Relaxed crystal structures

Pr2N (R-3m), relaxed in r2SCAN+rVV10:
{"group": "R-3m", "cell": {"a": 3.683, "c": 19.131}, "sites": [["Pr", "6c", 0, 0, 0.2607], ["N", "3a", 0, 0, 0]]}

Pr4EuN5 (R-3m), relaxed in r2SCAN+rVV10:
{"group": "R-3m", "cell": {"a": 3.654, "c": 44.778}, "sites": [["Pr", "6c", 0, 0, 0.2003], ["Pr", "6c", 0, 0, 0.3989], ["Eu", "3a", 0, 0, 0], ["N", "3b", 0, 0, 0.5], ["N", "6c", 0, 0, 0.0994], ["N", "6c", 0, 0, 0.301]]}

Pr2CoN3 (Immm), relaxed in r2SCAN+rVV10:
{"group": "Immm", "cell": {"a": 3.611, "b": 3.771, "c": 12.505}, "sites": [["Pr", "4i", 0, 0, 0.3538], ["Co", "2a", 0, 0, 0], ["N", "2d", 0.5, 0, 0.5], ["N", "4i", 0, 0, 0.156]]}

Pr3UN4 (P2/c), relaxed in r2SCAN+rVV10:
{"group": "P2/c", "cell": {"a": 6.254, "b": 7.213, "c": 6.213, "beta": 109.47}, "sites": [["Pr", "2e", 0, 0.1265, 0.25], ["Pr", "2e", 0, 0.621, 0.25], ["Pr", "2f", 0.5, 0.3768, 0.25], ["U", "2f", 0.5, 0.8744, 0.25], ["N", "4g", 0.2727, 0.3481, 0.5265], ["N", "4g", 0.2856, 0.1072, 0.9978]]}

Pr2MnN3 (Immm), relaxed in r2SCAN+rVV10:
{"group": "Immm", "cell": {"a": 3.553, "b": 3.859, "c": 12.795}, "sites": [["Pr", "4i", 0, 0, 0.3505], ["Mn", "2a", 0, 0, 0], ["N", "2d", 0.5, 0, 0.5], ["N", "4i", 0, 0, 0.1579]]}

Pr2CrN3 (Immm), relaxed in r2SCAN+rVV10:
{"group": "Immm", "cell": {"a": 3.586, "b": 3.771, "c": 13.035}, "sites": [["Pr", "4i", 0, 0, 0.3487], ["Cr", "2a", 0, 0, 0], ["N", "2d", 0.5, 0, 0.5], ["N", "4i", 0, 0, 0.1603]]}

PrCrThN3 (Imm2), relaxed in r2SCAN+rVV10:
{"group": "Imm2", "cell": {"a": 3.56, "b": 3.804, "c": 12.877}, "sites": [["Pr", "2a", 0, 0, 0.351], ["Th", "2a", 0, 0, 0.6441], ["Cr", "2a", 0, 0, -0.0075], ["N", "2b", 0, 0.5, -0.0019], ["N", "2a", 0, 0, 0.1563], ["N", "2a", 0, 0, 0.8281]]}

Pr4UN5 (I4/m), relaxed in r2SCAN+rVV10:
{"group": "I4/m", "cell": {"a": 8.071, "c": 5.124}, "sites": [["Pr", "8h", 0.1994, 0.3998, 0], ["U", "2a", 0, 0, 0], ["N", "2b", 0, 0, 0.5], ["N", "8h", 0.09, 0.7341, 0]]}

Pr5UN6 (C2/m), relaxed in r2SCAN+rVV10:
{"group": "C2/m", "cell": {"a": 6.279, "b": 10.858, "c": 6.267, "beta": 109.48}, "sites": [["Pr", "2a", 0, 0, 0], ["Pr", "4g", 0, 0.3333, 0], ["Pr", "4h", 0, 0.1664, 0.5], ["U", "2d", 0, 0.5, 0.5], ["N", "4i", 0.2753, 0, 0.7334], ["N", "8j", 0.2261, 0.35, 0.7286]]}

Pr2UN3 (C2/m), relaxed in r2SCAN+rVV10:
{"group": "C2/m", "cell": {"a": 6.189, "b": 10.695, "c": 6.23, "beta": 109.38}, "sites": [["Pr", "2a", 0, 0, 0], ["Pr", "2d", 0, 0.5, 0.5], ["Pr", "4g", 0, 0.3369, 0], ["U", "4h", 0, 0.1668, 0.5], ["N", "4i", 0.2069, 0, 0.7082], ["N", "8j", 0.2476, 0.1812, 0.2856]]}

Pr7UN8 (Fm-3m), relaxed in r2SCAN+rVV10:
{"group": "Fm-3m", "cell": {"a": 10.289}, "sites": [["U", "4a", 0, 0, 0], ["Pr", "4b", 0.5, 0.5, 0.5], ["Pr", "24d", 0, 0.25, 0.25], ["N", "24e", 0.2307, 0, 0], ["N", "8c", 0.25, 0.25, 0.25]]}
